Relaxed structures: amorphous SiO2/HfO2 with an oxide layer of 50% Ge and 50% Tb

Each slab has the added oxide between SiO2 below and HfO2 above. Learned potentials melted, quenched and relaxed it. DFT then relaxed only its middle, for up to 12 steps.

A slab (Ge4Hf24O110Si24Tb4), relaxed in r2SCAN:
166
Lattice="10.5 0 0 0 10.5 0 0 0 29" pbc="T T F"
O 3.967 4.629 5.027
O 3.258 1.998 5.263
O 1.226 3.705 5.319
O 4.621 7.228 5.36
Si 2.859 3.557 5.622
O 6.643 5.344 5.69
Si 5.016 5.669 5.774
O 6.356 9.007 6.025
O 9.648 1.973 6.091
O 9.304 4.615 6.07
O 8.404 7.239 6.128
O 3.869 9.921 6.079
Si 10.417 3.417 6.301
Si 4.815 8.59 6.294
O 8.76 9.915 6.252
Si 3.644 0.997 6.509
Si 8.084 5.656 6.455
Si 7.81 8.662 6.657
Si 8.967 0.831 7.039
O 5.014 1.647 7.098
O 2.965 3.715 7.234
O 4.716 5.544 7.352
O 7.546 1.38 7.598
O 2.458 1.23 7.651
O 0.539 3.223 7.82
O 4.599 8.04 7.824
O 2.336 6.853 8.008
O 8.011 5.58 8.084
Si 6.07 1.26 8.245
Si 2.073 2.758 8.186
Si 3.93 6.607 8.25
O 9.85 0.458 8.334
O 7.625 8.585 8.29
O 5.637 10.237 8.613
O 10.43 6.488 8.807
O 0.984 8.976 8.899
Si 6.203 8.826 9.021
Si 1.238 7.373 9.126
Si 9.049 5.814 9.308
O 6.019 2.262 9.487
Si 0.113 10.189 9.549
O 2.18 3.008 9.771
O 4.181 6.178 9.754
O 9.317 4.339 9.859
O 0.995 0.841 10.184
O 5.916 8.256 10.415
O 8.394 6.729 10.451
O 1.855 6.948 10.583
O 9.782 9.472 10.709
Si 1.352 2.199 10.966
Si 6.308 2.466 11.095
Si 3.258 6.288 11.124
O 7.9 2.727 11.367
Si 9.156 3.751 11.356
O 0.051 2.961 11.59
O 5.477 3.718 11.637
O 5.873 1.045 11.714
O 3.181 4.882 11.89
O 4.096 7.339 12.014
Si 5.606 7.873 12.027
O 2.327 1.772 12.117
Si 8.373 6.583 12.094
O 7.834 9.909 12.138
O 8.877 5.039 12.346
Si 9.365 9.413 12.305
O 6.809 6.882 12.444
O 9.329 7.769 12.683
Si 6.502 0.018 12.809
Si 4.406 4.198 12.815
O 5.548 9.202 12.893
O 10.185 10.228 13.367
O 4.096 2.85 13.654
O 5.024 5.319 13.749
Ge 2.84 1.653 13.77
O 3.423 10.487 13.957
O 6.724 0.75 14.182
O 1.88 7.656 14.454
O 2.036 4.737 14.7
Ge 2.727 9.138 14.902
O 1.594 1.907 14.957
O 8.319 6.368 15.106
Tb 9.96 0.791 15.426
Tb 6.398 5.486 15.423
Tb 10.075 7.461 15.442
O 4.072 8.23 15.685
Hf 2.862 6.301 15.824
Ge 0.852 4.24 15.895
O 8.998 9.332 15.909
O 1.511 9.939 15.878
O 9.821 3.469 15.98
Hf 6.297 1.233 16.071
O 6.49 3.438 16.113
O 4.247 1.852 16.271
O 8.2 1.383 16.546
O 4.36 5.112 16.465
O 0.94 5.945 16.562
Hf 2.342 1.142 16.836
O 6.229 9.842 16.956
O 1.857 3.378 17.136
O 0.37 1.122 17.598
Hf 4.736 3.476 17.621
Hf 8.086 8.881 17.577
O 9.645 7.593 17.749
Tb 8.151 3.315 17.777
O 3.179 7.16 17.768
O 6.576 7.39 17.794
Hf 4.751 8.598 17.807
O 3.367 10.089 17.78
O 6.211 1.955 18.083
O 6.201 4.559 18.534
O 3.046 2.01 18.597
Ge 1.913 3.521 18.938
O 8.63 5.167 19.007
O 8.465 10.177 19.047
O 3.5 4.4 19.101
O 1.122 5.096 19.272
Hf 10.049 6.517 19.406
Hf 10.317 0.762 19.501
Hf 6.778 6.197 19.49
O 5.213 9.802 19.508
Hf 6.685 0.846 19.644
Hf 2.912 6.326 19.561
Hf 3.446 0.39 19.733
O 8.365 2.11 19.896
O 4.837 7.147 19.879
O 1.474 10.336 19.851
O 0.967 2.498 20.015
O 1.338 7.469 20.07
O 8.308 7.487 20.072
O 4.917 1.851 20.197
O 3.101 0.994 21.695
O 6.597 0.996 21.694
O 10.096 0.994 21.691
O 3.1 6.244 21.694
O 6.593 6.245 21.696
O 10.098 6.243 21.691
O 3.101 3.521 21.887
O 6.595 3.522 21.888
O 10.1 3.519 21.886
O 3.101 8.771 21.887
O 6.596 8.773 21.886
O 10.098 8.771 21.886
Hf 1.35 2.405 22.174
Hf 4.848 2.404 22.178
Hf 8.347 2.406 22.175
Hf 1.349 7.657 22.173
Hf 4.849 7.654 22.177
Hf 8.348 7.657 22.175
Hf 3.1 4.991 23.277
Hf 6.597 4.99 23.279
Hf 10.1 4.991 23.274
Hf 3.101 10.24 23.278
Hf 6.599 10.242 23.278
Hf 10.099 10.244 23.275
O 1.345 1.037 23.648
O 1.346 6.285 23.644
O 8.35 6.282 23.645
O 4.852 1.035 23.654
O 8.351 1.035 23.65
O 1.352 3.843 23.701
O 4.847 3.841 23.709
O 8.348 3.841 23.701
O 4.848 6.284 23.652
O 1.351 9.095 23.699
O 4.849 9.092 23.705
O 8.348 9.093 23.701

A slab (Ge4Hf24O110Si24Tb4), relaxed in r2SCAN:
166
Lattice="10.5 0 0 0 10.5 0 0 0 30" pbc="T T F"
O 2.502 4.258 5.45
O 5.231 5.897 5.672
O 10.445 3.09 5.869
Si 3.899 4.96 6.1
O 7.493 2.953 6.294
O 7.966 6.501 6.329
O 4.702 3.563 6.427
Si 1.437 3.488 6.463
Si 9.06 3.06 6.809
Si 6.396 6.218 6.816
O 0.376 6.528 6.842
O 2.119 2.193 7.127
O 3.147 6.063 7.072
Si 6.14 3.351 7.176
Si 9.309 6.097 7.212
O 9.16 4.525 7.453
O 5.918 7.503 7.672
O 9.197 1.808 7.842
O 1.319 4.409 7.823
O 6.425 4.864 7.754
Si 1.668 5.991 7.763
O 5.834 2.175 8.246
O 5.696 10.062 8.411
O 3.481 0.656 8.492
Si 2.323 1.757 8.68
O 9.209 6.753 8.66
Si 6.169 8.598 8.832
Si 5.029 0.92 8.911
O 7.749 8.847 9.023
O 0.892 1.212 9.201
O 1.892 6.64 9.242
Si 9.854 1.72 9.325
Si 8.827 7.874 9.701
O 2.923 2.746 9.83
O 9.824 3.216 9.992
O 5.362 8.216 10.201
O 9.093 0.676 10.319
O 10.044 8.745 10.31
O 4.896 1.059 10.527
Si 2.218 6.132 10.78
O 8.025 7.062 10.809
O 1.121 4.969 11.028
O 3.764 5.596 10.977
Si 3.856 2.199 11.061
Si 10.349 4.02 11.315
Si 9.84 10.057 11.259
O 4.838 3.321 11.563
O 0.702 0.255 11.741
O 6.564 5.15 11.688
O 1.976 7.338 11.849
Si 5.245 8.488 11.79
Si 4.959 4.884 11.896
O 9.16 4.922 11.967
Si 7.927 5.979 11.99
O 2.869 1.649 12.249
O 0.384 2.861 12.311
O 3.834 9.114 12.309
O 6.547 9.298 12.305
Si 1.21 1.522 12.618
O 5.328 7.111 12.635
O 9.072 9.534 12.605
Si 2.646 8.181 13.082
O 7.975 7.071 13.243
Si 7.79 8.711 13.193
O 4.625 4.92 13.489
O 1.864 9.242 13.947
Si 4.782 6.433 14.038
O 1.276 1.175 14.145
O 3.267 7.078 14.155
Tb 3.36 0.533 14.443
O 7.519 9.188 14.735
O 5.777 1.177 15.097
O 4.497 9.33 15.13
O 5.561 6.689 15.377
O 10.187 7.647 15.477
Tb 0.216 10.003 15.543
Ge 6.077 9.967 15.542
O 9.364 1.316 15.671
O 1.091 3.018 15.992
O 3.612 2.206 16.101
Ge 9.864 2.767 16.415
O 9.152 4.362 16.472
Ge 5.397 2.299 16.566
Tb 3.895 7.452 16.676
O 1.891 0.502 16.795
Si 2.117 2.117 16.846
O 5.807 3.929 16.76
Ge 0.709 7.097 16.795
Tb 8.139 7.718 16.813
O 1.852 8.499 16.928
O 2.013 5.888 17.029
O 6.276 9.128 17.031
O 9.468 9.467 17.285
O 5.874 1.15 17.763
O 9.899 6.631 17.893
O 9.909 2.671 18.239
O 2.011 2.706 18.338
O 7.373 6.141 18.306
O 4.226 6.059 18.417
Hf 9.157 4.707 18.502
O 4.144 8.618 18.568
Hf 2.541 4.767 18.741
Hf 5.876 4.728 18.828
O 4.216 3.544 18.864
O 7.507 3.557 18.858
Hf 2.257 9.643 18.868
O 7.624 8.783 18.995
Hf 5.724 9.969 18.999
O 0.735 8.298 19.216
Hf 9.573 9.661 19.24
O 3.727 0.496 19.297
O 0.579 4.753 19.348
O 0.825 0.434 19.526
O 8.754 0.756 19.939
Hf 0.544 2.415 19.971
Hf 4.213 2.141 20.317
O 9.046 5.913 20.34
O 2.418 6.108 20.305
Hf 7.504 7.231 20.294
Hf 4.113 7.312 20.285
O 5.979 0.914 20.389
Hf 7.579 2.22 20.357
O 5.815 6.087 20.434
Hf 0.388 6.746 20.409
O 5.746 8.652 20.717
O 2.674 8.774 20.732
O 2.362 3.149 20.752
O 9.367 3.264 20.788
O 5.823 3.433 20.772
O 9.339 8.386 20.838
O 0.6 2.153 22.413
O 4.097 2.153 22.413
O 7.599 2.155 22.412
O 0.6 7.404 22.415
O 4.098 7.404 22.416
O 7.602 7.404 22.415
O 0.605 4.68 22.609
O 4.104 4.68 22.609
O 7.604 4.682 22.607
O 0.603 9.929 22.608
O 4.103 9.929 22.609
O 7.603 9.93 22.606
Hf 2.353 3.565 22.899
Hf 5.854 3.566 22.896
Hf 9.354 3.567 22.896
Hf 2.353 8.816 22.9
Hf 5.853 8.817 22.898
Hf 9.353 8.816 22.899
Hf 0.604 0.902 23.997
Hf 4.104 0.902 23.997
Hf 7.604 0.903 23.995
Hf 4.105 6.15 23.999
Hf 0.605 6.152 23.999
Hf 7.605 6.151 23.998
O 2.35 2.195 24.372
O 5.851 2.196 24.368
O 9.351 2.196 24.368
O 2.356 5.003 24.424
O 5.856 5.005 24.422
O 9.355 5.005 24.422
O 2.35 7.445 24.374
O 5.851 7.446 24.37
O 9.353 7.446 24.372
O 2.354 10.254 24.423
O 5.855 10.255 24.422
O 9.353 10.255 24.422

A slab (Ge4Hf24O110Si24Tb4), relaxed in r2SCAN:
166
Lattice="10.5 0 0 0 10.5 0 0 0 29" pbc="T T F"
O 6.726 3.791 5.108
O 4.233 2.712 5.178
O 1.91 1.123 5.567
O 9.252 4.657 5.604
Si 5.255 3.833 5.793
O 4.84 5.424 5.771
O 0.233 6.815 5.921
O 0.331 9.541 5.943
Si 3.357 1.663 6.094
Si 7.985 3.82 6.136
O 4.16 0.255 6.322
O 8.543 8.26 6.396
O 8.288 2.269 6.454
Si 10.364 5.351 6.559
Si 10.164 8.204 6.556
Si 1.011 0.326 6.669
O 1.026 4.237 6.702
O 6.202 9.382 6.795
O 4.175 7.852 6.928
Si 4.406 6.244 7.137
Si 4.647 9.438 7.175
O 10.489 1.35 7.374
O 2.946 2.609 7.375
O 5.408 3.419 7.389
Si 7.622 9.087 7.449
O 7.623 4.59 7.526
O 3.037 5.492 7.528
Si 8.918 1.454 7.692
Si 2.288 4.052 7.703
O 8.337 10.475 7.786
O 1.908 10.267 7.893
O 9.9 5.67 8.091
O 10.433 8.205 8.17
O 5.475 5.844 8.346
Si 6.268 4.406 8.379
O 4.267 9.809 8.716
O 7.386 8.302 8.834
O 8.599 2.178 9.09
Si 10.288 6.881 9.097
O 1.799 3.974 9.233
Si 2.774 10.266 9.29
O 6.587 3.77 9.816
O 1.149 6.522 9.909
O 2.943 1.145 10.105
Si 7.634 2.615 10.309
O 9.333 7.327 10.341
Si 1.581 5.012 10.419
Si 7.917 8.167 10.35
O 1.972 9.42 10.462
O 6.769 1.328 10.786
O 8.229 9.62 11.017
O 2.937 5.246 11.223
O 0.334 4.558 11.315
O 6.911 7.343 11.272
O 8.582 3.191 11.476
O 0.445 1.938 11.742
Si 7.097 0.072 11.75
Hf 1.989 0.721 11.849
O 4.403 7.367 11.864
Si 10.109 3.273 12.019
Tb 0.751 8.093 12.08
O 5.843 9.589 12.063
Si 5.837 7.956 12.345
Si 3.516 6.149 12.433
O 1.344 9.807 13.029
O 7.679 0.723 13.097
O 4.422 5.077 13.243
O 3.212 1.476 13.259
O 2.291 6.839 13.254
O 10.046 3.669 13.578
O 9.749 7.931 13.685
O 6.159 7.562 13.844
Si 7.721 0.608 14.702
Si 4.775 4.618 14.736
Ge 2.956 1.985 14.867
O 6.402 4.445 14.942
Ge 0.371 3.818 15.097
Si 9.496 8.628 15.092
O 9.027 10.222 15.06
O 6.348 10.302 15.133
O 4.013 3.307 15.229
O 1.288 2.3 15.293
O 7.73 2.065 15.375
O 1.374 5.139 15.506
Tb 2.083 7.139 15.543
O 4.305 5.78 15.767
Tb 6.373 6.94 15.886
O 9.4 4.142 16.046
O 3.75 0.908 16.087
Ge 7.618 3.702 16.097
O 0.292 8.447 16.096
O 4.255 8.525 16.14
Ge 4.954 10.113 16.1
O 8.354 8.011 16.158
O 7.507 5.319 17.045
O 7.891 2.947 17.809
O 2.556 6.894 17.771
O 2.654 2.979 17.928
Tb 3.908 4.848 17.935
O 5.373 10.215 17.852
O 5.253 2.988 17.985
O 5.335 6.823 18.019
Hf 9.424 8.581 17.955
O 8.089 10.232 17.993
O 0.083 10.306 18.046
O 10.192 6.579 18.069
O 10.426 3.087 18.158
Hf 9.263 4.793 18.207
O 2.871 10.096 18.174
Hf 3.851 1.442 18.385
Hf 3.884 8.345 18.416
Hf 9.246 1.367 18.455
O 7.752 8.11 19.203
Hf 6.535 3.125 19.5
Hf 1.394 3.182 19.55
Hf 1.247 6.63 19.501
Hf 6.692 10.104 19.484
O 7.781 4.893 19.621
O 2.422 4.969 19.586
Hf 6.548 6.534 19.595
Hf 1.397 10.125 19.593
O 7.751 1.404 19.835
O 2.493 1.415 19.894
O 5.237 4.851 19.946
O 2.489 8.286 19.891
O 10.453 8.445 19.88
O 5.232 1.303 19.958
O 10.448 4.883 19.996
O 5.266 8.47 19.992
O 10.471 1.353 20.055
O 1.117 3.135 21.655
O 6.367 3.137 21.654
O 1.115 6.625 21.656
O 6.366 6.628 21.656
O 1.113 10.126 21.652
O 6.363 10.131 21.651
O 9.088 3.129 21.849
O 3.835 10.123 21.849
O 9.086 10.129 21.843
O 3.84 3.128 21.855
O 3.837 6.625 21.855
O 9.088 6.628 21.852
Hf 4.949 1.375 22.136
Hf 10.201 1.379 22.134
Hf 4.954 4.877 22.142
Hf 10.204 4.878 22.139
Hf 4.949 8.375 22.138
Hf 10.2 8.378 22.135
Hf 2.365 3.125 23.242
Hf 7.615 3.127 23.238
Hf 2.364 6.623 23.244
Hf 7.615 6.628 23.241
Hf 2.362 10.121 23.239
Hf 7.614 10.127 23.234
O 1.067 1.379 23.608
O 6.318 1.381 23.608
O 1.07 4.878 23.616
O 6.321 4.881 23.618
O 1.067 8.375 23.611
O 6.319 8.382 23.609
O 3.507 1.37 23.662
O 8.759 1.375 23.659
O 3.513 4.873 23.668
O 8.763 4.876 23.662
O 3.508 8.375 23.666
O 8.76 8.381 23.66

A slab (Ge4Hf24O110Si24Tb4), relaxed in r2SCAN:
166
Lattice="10.5 0 0 0 10.5 0 0 0 30" pbc="T T F"
O 2.177 1.953 5.372
O 4.917 3.121 5.634
O 10.025 1.533 5.79
O 7.594 2.522 5.886
O 1.139 9.95 5.892
O 7.888 10.375 6.019
Si 1.027 1.058 6.15
Si 3.613 2.255 6.145
O 4.228 0.771 6.319
Si 8.544 1.323 6.434
O 7.317 7.693 6.416
Si 6.32 3.353 6.471
O 6.665 4.953 6.478
O 0.892 7.412 6.63
O 9.104 5.886 6.751
O 3.289 8.769 6.77
Si 1.653 8.799 6.939
O 0.946 4.78 6.973
Si 7.343 9.203 7.019
Si 7.544 6.204 7.058
Si 0.102 6.146 7.28
Si 4.272 9.977 7.288
O 3.107 3.1 7.445
O 5.803 9.532 7.41
O 1.308 1.248 7.755
O 6.145 2.661 7.949
Si 2.081 4.221 7.98
O 8.712 1.345 8.079
O 3.034 5.487 8.335
O 8.376 9.32 8.299
O 1.35 9.315 8.48
O 7.179 6.339 8.637
O 3.615 0.023 8.673
Si 2.012 0.276 8.867
O 10.498 6.438 8.86
Si 8.544 0.18 9.203
O 1.286 3.742 9.32
Si 6.488 2.436 9.52
O 7.184 3.905 9.822
O 7.244 1.006 9.875
Si 6.643 5.443 9.886
Si 3.472 5.793 9.868
O 5.064 5.835 9.962
O 2.5 7.106 10.094
Si 0.882 6.87 10.165
O 1.851 0.662 10.43
O 5.159 2.48 10.426
O 9.581 10.319 10.361
Si 1.405 4.161 10.905
O 2.982 4.672 10.948
O 0.318 8.097 11.045
O 0.635 5.624 11.183
O 7.214 5.901 11.3
O 8.203 8.293 11.417
Si 9.594 9.102 11.411
O 0.768 3.176 11.92
Si 2.424 0.724 11.976
Si 4.913 2.569 12.04
O 3.421 1.955 12.206
Si 7.826 6.968 12.301
O 3.319 9.851 12.269
O 6.07 1.628 12.705
O 5.071 4.003 12.724
O 9.298 1.544 12.806
O 9.958 9.437 12.944
O 1.292 0.65 13.105
O 9.04 6.288 13.073
O 2.986 7.169 13.148
O 6.544 7.418 13.263
Tb 9.62 3.654 13.366
Si 10.227 0.505 13.531
Tb 0.621 7.04 13.526
Ge 3.279 8.813 13.652
Tb 4.471 5.644 13.896
O 0.951 5.007 14.072
O 7.179 10.238 14.066
Si 6.64 1.308 14.176
Ge 6.415 8.752 14.412
O 4.709 8.889 14.699
O 7.791 2.23 14.792
O 2.069 8.955 14.92
O 0.265 2.672 14.976
O 9.87 0.243 15.119
O 2.679 2.293 15.079
O 5.403 1.343 15.226
Ge 1.69 3.834 15.226
O 3.268 4.768 15.438
O 10.162 7.453 15.459
O 9.061 4.263 15.723
O 5.452 6.256 15.78
O 7.316 8.191 15.846
Ge 4 1.874 16.082
Hf 9.197 2.182 16.301
Hf 9.432 9.188 16.436
Hf 9.77 5.785 16.668
Si 6.553 6.943 16.706
O 1.09 4.678 16.79
Hf 2.442 9.272 16.898
O 3.696 0.333 16.992
O 7.699 5.911 17.156
O 8.38 0.169 17.349
O 0.639 9.864 17.351
O 4.132 2.759 17.57
Tb 3.865 5.361 17.619
O 0.301 2.083 17.715
O 2.562 7.523 17.804
O 7.872 2.675 17.882
O 5.814 7.636 17.945
O 9.428 7.718 17.858
O 9.649 4.866 18.547
Hf 0.924 3.849 18.684
Hf 7.494 4.487 18.716
O 5.656 4.892 18.683
Hf 4.114 1.125 19.024
Hf 7.48 0.793 19.119
O 2.643 9.923 19.132
Hf 0.704 0.617 19.195
O 2.501 4.826 19.168
O 5.519 10.101 19.259
O 2.207 2.099 19.453
O 5.875 2.112 19.495
O 9.358 1.421 19.742
Hf 2.193 7.92 19.807
Hf 9.345 7.881 19.839
Hf 5.972 8.161 19.831
O 7.832 9.256 19.855
O 0.357 9.215 19.984
O 7.604 6.519 20.061
O 0.605 6.623 20.13
O 4.102 7.173 20.11
O 0.537 3.81 20.848
O 7.662 3.879 20.782
O 4.122 3.856 21.098
O 4.041 1.34 21.192
O 0.698 1.327 21.279
O 7.516 1.384 21.282
Hf 9.346 2.688 21.407
Hf 5.836 2.855 21.427
Hf 2.388 2.874 21.459
O 2.338 7.308 21.834
O 5.84 7.307 21.828
O 9.352 7.304 21.832
Hf 0.61 5.77 22.032
Hf 4.11 5.774 22.03
Hf 7.614 5.771 22.03
O 2.359 4.785 22.529
O 5.86 4.787 22.527
O 9.358 4.781 22.538
O 2.343 9.878 22.51
O 5.848 9.88 22.498
O 9.343 9.874 22.513
Hf 4.09 0.479 23.047
Hf 0.589 0.477 23.057
Hf 7.591 0.479 23.059
O 2.349 1.815 23.212
O 5.847 1.815 23.215
O 9.35 1.811 23.23
Hf 2.345 8.21 23.639
Hf 5.846 8.215 23.634
Hf 9.349 8.207 23.64
O 0.6 6.956 23.777
O 4.099 6.96 23.771
O 7.6 6.962 23.768
O 0.595 9.397 24.359
O 4.101 9.401 24.35
O 7.589 9.4 24.359

A slab (Ge4Hf24O110Si24Tb4), relaxed in r2SCAN:
166
Lattice="10.5 0 0 0 10.5 0 0 0 29" pbc="T T F"
O 7.251 0.693 5.233
O 4.544 0.043 5.317
O 0.292 7.362 5.264
O 9.718 9.804 5.349
O 1.915 9.595 5.389
O 3.735 7.748 5.458
O 5.562 2.706 5.707
O 0.119 4.393 5.682
Si 0.486 8.895 5.833
Si 3.477 9.357 5.839
Si 5.759 1.071 5.87
Si 8.717 0.44 5.965
O 9.642 1.796 5.963
O 4.323 5.068 5.963
Si 0.344 5.976 6.16
Si 3.5 6.407 6.42
Si 5.507 4.121 6.579
O 1.92 6.02 6.638
Si 10.071 3.192 6.676
O 6.832 5.11 6.71
O 9.479 6.137 7.09
O 8.721 3.647 7.441
O 8.28 10.356 7.437
O 5.866 0.78 7.466
O 0.529 8.757 7.468
O 3.595 9.379 7.468
Si 8.234 5.179 7.578
O 4.152 6.838 7.847
O 0.654 3.058 7.892
O 6.113 8.684 7.853
O 5.189 3.599 8.087
Si 6.819 10.139 8.12
Si 4.563 8.34 8.271
O 0.574 0.648 8.464
Si 0.458 9.596 8.84
O 7.653 5.96 8.885
Si 0.471 2.118 9.214
O 9.617 9.184 9.554
O 7.086 3.212 9.743
Si 5.474 3.289 9.658
O 7.143 10.043 9.715
O 4.323 8.547 9.819
O 9.502 2.267 9.889
O 1.666 9.242 9.856
O 4.866 4.628 10.366
O 4.915 1.92 10.474
O 1.479 2.458 10.473
O 9.123 4.831 10.497
Si 8.033 6.068 10.457
Si 8.343 9.242 10.499
Si 8.47 3.312 10.579
O 8.101 7.656 10.822
Si 4.481 8.441 11.397
Si 2.015 9.596 11.379
O 2.93 0.442 11.459
O 7 5.469 11.545
Si 4.52 0.85 11.678
Si 5.399 5.463 11.655
O 5.098 7.049 11.794
O 5.22 9.829 11.817
O 8.654 10.156 11.775
Si 1.303 2.744 12.101
O 8.091 2.86 12.064
O 2.967 8.433 12.064
O 0.437 4.121 12.198
O 0.709 9.463 12.31
O 0.404 1.551 12.804
O 4.785 4.737 12.909
Ge 9.83 0.105 12.977
O 4.852 1.397 13.161
O 2.513 2.808 13.201
O 9.49 6.303 13.153
Si 10.312 4.914 13.473
Ge 8.085 2.762 13.795
O 8.541 1.05 13.953
Hf 4.558 3.273 14.143
O 9.366 3.874 14.321
O 1.133 5.347 14.321
O 8.356 8.94 14.307
Tb 1.509 8.413 14.409
Ge 8.761 7.241 14.528
O 6.557 3.071 14.55
O 0.075 10.126 14.579
O 2.795 10.053 14.763
Tb 1.556 1.377 15.03
Tb 4.879 0.069 15.217
O 7.354 6.528 15.181
O 3.98 4.563 15.528
O 10.259 7.372 15.53
O 3.679 1.953 15.661
Hf 8.786 10.346 15.791
Hf 2.252 5.274 15.913
O 2.936 7.314 15.875
O 6.98 0.696 16.027
O 9.99 1.536 16.091
O 5.173 8.66 16.55
O 1.771 3.618 17.119
Si 3.929 7.746 17.093
Tb 6.884 7.1 17.177
O 8.559 8.699 17.172
O 1.009 8.998 17.28
O 4.883 0.656 17.471
O 1.652 1.063 17.546
O 8.771 5.998 17.51
O 1.399 6.13 17.56
O 4.717 6.377 17.588
Hf 6.763 1.786 17.718
Hf 10.298 7.412 17.66
Hf 3.401 2.144 17.771
O 5.354 3.253 17.898
Hf 10.186 1.981 17.997
O 8.272 3.104 17.964
O 8.587 0.519 18.065
O 3.434 8.65 18.407
Hf 1.522 9.978 18.899
Hf 1.569 4.73 19.018
Hf 8.688 4.785 19.026
Hf 4.833 4.887 19.037
Ge 8.472 9.494 19.026
Hf 5.043 9.891 19.04
O 6.827 8.789 19.091
O 10.413 3.568 19.189
O 3.229 3.495 19.253
O 6.76 5.647 19.341
O 10.017 8.709 19.332
O 3.313 0.627 19.463
O 0.066 0.785 19.536
O 6.47 0.902 19.491
O 10.323 6.049 19.521
O 3.193 5.973 19.583
O 1.511 4.792 21.135
O 5.01 4.79 21.133
O 8.508 4.793 21.136
O 1.512 10.043 21.132
O 5.009 10.039 21.134
O 8.508 10.042 21.131
O 1.511 2.069 21.328
O 5.009 2.066 21.328
O 8.509 2.069 21.327
O 1.509 7.318 21.326
O 5.009 7.315 21.328
O 8.509 7.317 21.327
Hf 3.259 0.952 21.619
Hf 6.759 0.952 21.618
Hf 10.259 0.955 21.615
Hf 3.258 6.201 21.616
Hf 6.758 6.201 21.619
Hf 10.258 6.203 21.619
Hf 1.511 3.538 22.719
Hf 5.01 3.537 22.717
Hf 8.51 3.537 22.718
Hf 1.51 8.788 22.715
Hf 5.01 8.785 22.717
Hf 8.51 8.788 22.715
O 3.26 2.388 23.145
O 6.76 2.388 23.144
O 10.259 2.39 23.143
O 3.26 4.829 23.09
O 6.757 4.828 23.091
O 10.259 4.831 23.092
O 3.258 7.637 23.141
O 6.76 7.638 23.144
O 10.259 7.641 23.143
O 3.259 10.078 23.091
O 6.76 10.079 23.09
O 10.258 10.081 23.084
